Relaxed structures from a DFT study of these cases:
- an O vacancy near the interface of amorphous Al2O3 on amorphous In3GaZn2O8
- an O vacancy with added H near the interface of amorphous Al2O3 on amorphous In3GaZn2O8

They can include metastable forms and reference structures, such as a clean host or a free molecule. Learned potentials proposed many of the starting structures, and made any amorphous part.

A periodic cell (Al52Ga10In30O158Zn20), relaxed in r2SCAN:
270
Lattice="11 0 0 0 11 0 0 0 26.1985" pbc="T T T"
O 0.334 10.041 0.197
O 5.406 7.099 0.346
O 7.542 9.452 0.252
In 8.189 3.523 0.392
In 2.525 3.692 0.629
Zn 3.628 0.303 0.752
Zn 6.99 0.25 0.799
O 9.175 5.198 0.934
Ga 5.677 5.255 0.968
O 5.991 3.212 1.094
In 3.408 7.42 1.109
In 9.405 9.098 1.1
O 1.284 7.702 1.153
O 3.815 5.187 1.374
In 0.068 5.979 1.436
O 9.153 2.234 1.657
Zn 0.026 2.337 1.655
O 3.263 9.64 1.704
O 3.283 2.009 1.862
Zn 1.328 9.739 1.962
O 0.999 3.927 2.26
O 5.848 0.13 2.361
O 9.44 7.455 2.383
O 8.852 10.543 2.535
O 0.845 0.734 2.592
O 6.494 5.698 2.633
Zn 8.424 5.72 2.673
In 5.326 2.128 2.755
O 3.959 7.232 3.131
Ga 2.337 1.516 3.439
Zn 4.13 5.184 3.385
Zn 8.873 2.747 3.489
In 4.285 9.45 3.536
Ga 10.269 0.032 3.624
O 0.566 6.464 3.596
O 0.215 9.388 3.596
O 7.161 1.992 3.884
O 9.424 4.533 3.981
Ga 10.195 7.69 4.091
O 6.171 8.929 4.129
In 7.254 10.721 4.091
O 3.595 0.381 4.216
O 4.729 3.537 4.152
In 0.635 4.388 4.326
Zn 2.313 7.093 4.26
In 6.4 6.896 4.537
O 10.062 1.574 4.571
O 2.64 5.269 4.785
O 1.805 2.562 4.855
O 8.53 7.144 4.98
O 2.956 8.701 5.144
Zn 1.182 9.445 5.321
O 8.957 10.228 5.429
In 6.344 2.888 5.598
O 6.834 5.008 5.645
O 6.387 0.51 5.929
O 10.858 8.065 5.868
Zn 4.332 0.527 5.996
In 8.942 5.025 6.04
In 3.184 3.901 6.158
O 5.154 6.951 6.243
O 0.093 4.791 6.345
In 9.145 1.1 6.436
Zn 1.279 1.511 6.455
O 4.544 2.388 6.564
O 8.169 3.006 6.753
In 8.899 8.453 6.765
O 1.351 10.597 6.796
Zn 0.378 6.551 7.077
In 3.855 8.28 7.064
Zn 5.865 5.502 7.297
O 10.728 1.721 7.52
O 9.35 6.47 7.626
O 4.306 10.336 7.572
O 2.167 2.828 7.675
O 1.768 7.776 7.844
O 7.169 8.845 7.844
In 6.421 10.856 7.977
O 4.182 4.721 8.064
Ga 0.914 9.494 8.17
O 8.349 0.628 8.373
In 4.051 2.56 8.687
O 10.159 9.212 8.776
O 5.939 1.739 8.856
In 7.724 2.802 8.87
In 0.39 3.069 8.872
O 6.827 4.899 8.946
Zn 8.677 5.623 9.235
O 4.348 8.043 9.172
O 9.518 3.873 9.611
In 6.55 8.117 9.679
In 3.897 10.196 9.749
Zn 2.311 7.574 9.777
O 1.784 9.722 9.801
O 3.184 1.171 10.028
In 4.819 5.308 10.02
In 9.18 0.031 10.16
O 6.03 10.12 10.201
O 1.744 3.683 10.339
Ga 10.164 8.094 10.316
O 10.752 1.4 10.41
O 8.516 7.232 10.388
O 0.547 6.939 10.541
Zn 1.415 0.474 10.661
O 4.614 3.35 10.731
O 7.933 1.847 10.935
O 3.217 6.382 11.055
O 6.034 6.621 11.172
Zn 6.189 2.512 11.529
Ga 2.964 2.738 11.503
In 9.626 2.814 11.637
In 1.402 5.311 11.622
O 9.888 9.492 11.582
O 3.672 9.567 11.953
Zn 7.788 6.636 12.149
Zn 5.619 10.474 12.138
O 2.042 1.324 12.329
In 4.53 7.619 12.255
O 10.752 4.285 12.474
O 8.035 4.599 12.548
O 5.407 1.251 12.796
O 2.854 4.135 12.756
O 6.601 4.134 12.823
O 6.209 8.782 12.826
Ga 9.924 8.896 13.346
O 10.047 1.505 13.396
O 8.623 7.553 13.636
In 2.453 9.455 13.626
Ga 0.881 1.424 13.703
O 0.642 8.309 13.771
O 3.437 7.393 14.002
Zn 3.209 5.332 14.105
Al 0.041 4.257 14.195
Al 7.791 4.147 14.313
O 1.126 5.609 14.286
Ga 6.075 1.387 14.459
O 1.313 10.907 14.617
O 7.621 2.423 14.664
In 7.094 8.755 14.664
O 0.967 2.896 14.785
O 9.391 9.904 14.85
O 9.475 4.585 14.989
Al 0.774 7.111 15.076
O 6.499 10.699 15.091
In 9.2 1.078 15.309
O 7.196 5.524 15.334
O 3.085 9.357 15.679
O 4.005 5.735 15.883
Al 8.876 6.099 15.928
O 10.22 7.278 15.897
Al 3.661 7.645 15.925
O 5.608 7.653 15.945
O 5.265 1.606 16.131
O 1.957 6.95 16.339
Al 1.85 10.492 16.312
Al 5.72 5.812 16.374
Al 9.745 8.974 16.369
O 2.926 3.535 16.456
Al 1.265 2.662 16.577
O 8.068 8.325 16.629
O 10.431 2.118 16.737
Al 2.351 5.209 16.784
Al 6.26 0.233 16.871
O 2.036 1.115 16.924
O 8.108 0.308 16.976
O 0.298 9.689 16.968
Al 4.456 2.892 17.052
O 0.623 4.369 17.097
O 5.698 4.168 17.217
Al 9.838 3.689 17.387
O 8.892 5.248 17.486
Al 6.498 8.198 17.518
O 5.511 9.768 17.491
O 8.121 2.965 17.701
O 3.891 7.711 17.931
Al 7.275 4.481 18.041
O 6.593 6.352 17.95
O 2.587 10.208 18.21
Al 8.047 1.377 18.372
Al 4.087 9.369 18.423
O 2.553 5.325 18.541
O 4.063 2.097 18.556
O 6.374 0.936 18.7
Al 0.853 9.592 18.709
Al 2.493 1.117 18.773
O 1.393 2.589 18.839
Al 1.103 4.387 19.132
Al 2.778 6.962 19.095
O 10.163 3.516 19.199
O 1.362 7.986 19.26
O 6.793 8.447 19.27
O 10.158 9.085 19.287
O 0.769 0.225 19.547
O 9.29 0.944 19.52
O 0.024 5.759 19.483
Al 10.86 1.884 19.562
Al 7.194 6.739 19.697
O 7.509 4.706 19.822
Al 5.071 1.512 19.916
Al 10.646 7.431 19.945
Al 9.422 5.035 19.982
O 8.899 6.797 20.066
O 4.492 9.36 20.16
Al 9.43 10.331 20.268
O 3.343 0.783 20.447
Al 6.277 9.69 20.467
O 3.473 6.736 20.716
O 5.906 2.809 20.942
O 1.782 4.293 20.945
O 5.96 6.302 20.901
O 7.937 10.031 21.031
O 5.772 0.349 21.175
O 0.378 1.901 21.297
Al 6.162 4.56 21.283
Al 0.875 0.189 21.464
O 1.907 9.758 21.49
Al 3.633 10.284 21.473
O 9.827 4.619 21.653
Al 2.891 5.427 21.716
O 0.085 7.402 21.671
Al 4.883 7.438 21.78
O 10.323 10.427 21.761
Al 1.305 3.075 22.124
O 6.15 8.716 22.053
Al 6.547 1.632 22.234
O 4.33 4.515 22.248
Al 1.623 8.136 22.411
Al 0.068 5.741 22.562
O 3.531 8.438 22.613
O 8.173 2.289 22.678
Al 7.571 9.544 22.686
O 7.162 4.822 22.804
O 1.853 6.3 22.849
O 2.696 2.362 22.989
Al 8.805 4.098 23.001
O 3.998 10.936 23.187
O 0.987 0.372 23.406
O 0.607 4.042 23.371
O 7.03 0.064 23.514
Al 4.112 3.28 23.475
O 8.968 8.882 23.513
Al 10.425 9.995 23.453
O 5.553 2.264 23.631
O 5.047 6.693 23.558
Al 2.628 0.797 23.834
O 9.738 5.851 23.783
O 0.702 8.791 23.879
Al 6.462 5.799 24.123
Al 4.078 8.032 24.239
Al 8.557 1.526 24.258
Al 5.403 10.877 24.297
Al 9.185 7.349 24.447
O 9.823 0.326 24.582
O 9.325 3.325 24.614
O 7.459 7.123 24.792
O 5.338 9.171 24.817
Al 0.044 3.815 25.004
O 3.965 3.344 25.247
O 2.754 7.993 25.342
Al 0.532 0.573 25.374
O 6.417 4.622 25.44
O 2.352 0.528 25.509
O 7.425 1.786 25.612
Al 5.649 2.575 25.551
Al 0.956 8.376 25.639
O 5.161 0.774 25.804
O 10.205 7.745 25.808
Al 6.496 8.242 25.804
O 0.49 2.298 25.872
O 0.982 4.943 25.973
